Relaxed crystal structures

DyAlO3 (Pnma), relaxed in PBE:
{"group": "Pnma", "cell": {"a": 5.382, "b": 7.443, "c": 5.212}, "sites": [["Dy", "4c", 0.0554, 0.25, 0.4864], ["Al", "4a", 0, 0, 0], ["O", "4c", 0.4764, 0.25, 0.5874], ["O", "8d", 0.2058, 0.5462, 0.7058]]}
